Relaxed surfaces of CsDyTe2 (R-3m)

Miller indices refer to the conventional cell with roughly a = 4.5 Å, c = 26.6 Å. A slab's termination, or an adsorbate's site, needn't be the most stable one. Unless it was free, the lattice is the bulk crystal's, which may come from another functional.

A (10-14) slab (5 Cs, 5 Dy and 10 Te atoms), relaxed in r2SCAN:
20
Lattice="4.5299 0 0 0 10.3337 0 0 0 30.4604" pbc="T T F"
Cs 2.265 4.283 8.12
Te 0 7.462 8.162
Te 0 1.225 8.715
Dy 2.265 9.405 8.783
Te 2.265 9.428 11.733
Dy 0 1.257 11.835
Cs 0 6.337 11.809
Te 2.265 3.338 12.082
Te 0 1.076 14.946
Dy 2.265 3.181 15.23
Cs 2.265 8.348 15.23
Te 0 5.287 15.514
Te 2.265 3.025 18.379
Dy 0 5.105 18.626
Cs 0 0.025 18.651
Te 2.265 7.268 18.728
Te 0 5.137 21.746
Dy 2.265 7.291 21.677
Cs 2.265 2.079 22.34
Te 0 9.234 22.299

A (10-17) slab (12 Cs, 12 Dy and 24 Te atoms), relaxed in r2SCAN:
48
Lattice="9.0597 0 0 -2.2649 12.7756 0 0 0 32.7999" pbc="T T F"
Cs 6.793 12.251 8.087
Te 0.021 9.758 9.288
Te 4.51 9.758 9.289
Te -0.002 5.677 9.806
Te 4.533 5.701 9.813
Dy 2.262 7.733 9.914
Dy 6.799 7.745 9.932
Cs 2.311 2.806 10.815
Cs 6.749 2.801 10.816
Te 6.795 12.753 11.913
Te 2.264 12.74 11.965
Dy 0.014 10.667 12.261
Dy 4.516 10.666 12.258
Te 2.264 8.542 12.749
Te 6.796 8.557 12.763
Cs -0.002 5.59 13.669
Cs 4.532 5.601 13.679
Te 2.266 2.759 14.73
Te 6.794 2.758 14.721
Dy 4.532 0.643 15.011
Dy -0.002 0.657 15.015
Te -0.01 11.319 15.304
Te 4.54 11.317 15.303
Cs 2.262 8.436 16.395
Cs 6.797 8.428 16.405
Te 0.01 5.545 17.496
Te 4.52 5.548 17.497
Dy 2.266 3.432 17.785
Dy 6.793 3.446 17.789
Te -0.001 1.33 18.07
Te 4.531 1.331 18.079
Cs 0.002 11.274 19.131
Cs 4.527 11.264 19.121
Te 2.264 8.308 20.036
Te 6.796 8.322 20.05
Dy -0.014 6.197 20.538
Dy 4.544 6.198 20.541
Te 6.795 4.125 20.835
Te 2.264 4.112 20.887
Cs -0.046 1.283 21.985
Cs 4.576 1.288 21.983
Dy 2.261 9.119 22.868
Dy 6.798 9.132 22.886
Te 0.002 11.188 22.994
Te 4.527 11.163 22.986
Te -0.021 7.106 23.512
Te 4.55 7.107 23.51
Cs 2.266 4.614 24.712

A (0001) slab (4 Cs, 4 Dy and 8 Te atoms), relaxed in r2SCAN:
16
Lattice="4.5299 0 0 0 7.8459 0 0 0 34.2043" pbc="T T F"
Cs 0 7.834 8.59
Te 0 2.652 10.937
Te 2.265 6.507 10.973
Dy 2.265 1.338 12.63
Dy 0 5.204 12.663
Te 0 0 14.318
Te 2.265 3.925 14.35
Cs 0 2.59 17.115
Cs 2.265 6.563 17.09
Te 2.265 1.308 19.887
Te 0 5.229 19.855
Dy 2.265 3.95 21.541
Dy 0 7.816 21.574
Te 0 2.646 23.231
Te 2.265 6.501 23.267
Cs 2.265 1.32 25.614

A (10-11) slab (8 Cs, 8 Dy and 16 Te atoms), relaxed in r2SCAN:
32
Lattice="9.0597 0 0 -2.2649 9.0076 0 0 0 31.9057" pbc="T T F"
Cs -0.01 0.416 7.808
Te 2.255 3.084 9.004
Te 6.805 3.111 8.993
Dy 4.521 4.548 10.356
Dy 0.009 4.57 10.372
Te 6.786 6.621 11.09
Te 2.275 6.555 11.159
Cs 2.325 0.508 11.848
Cs 6.734 0.516 11.84
Te -0.012 3.42 13.094
Te 4.542 3.433 13.093
Dy 2.262 5.375 14.026
Dy 6.797 5.399 14.018
Te 0.003 7.227 15.035
Te 4.527 7.213 15.053
Cs -0.004 1.134 15.948
Cs 4.534 1.144 15.958
Te 2.262 4.058 16.87
Te 6.798 4.072 16.853
Dy 0.003 5.91 17.88
Dy 4.527 5.886 17.887
Te 2.277 7.866 18.812
Te 6.782 7.852 18.813
Cs 2.205 1.77 20.058
Cs 6.855 1.762 20.066
Te -0.01 4.731 20.747
Te 4.539 4.665 20.816
Dy 2.256 6.716 21.534
Dy 6.803 6.737 21.55
Te 0.01 8.202 22.902
Te 4.519 8.174 22.913
Cs 4.54 1.862 24.098
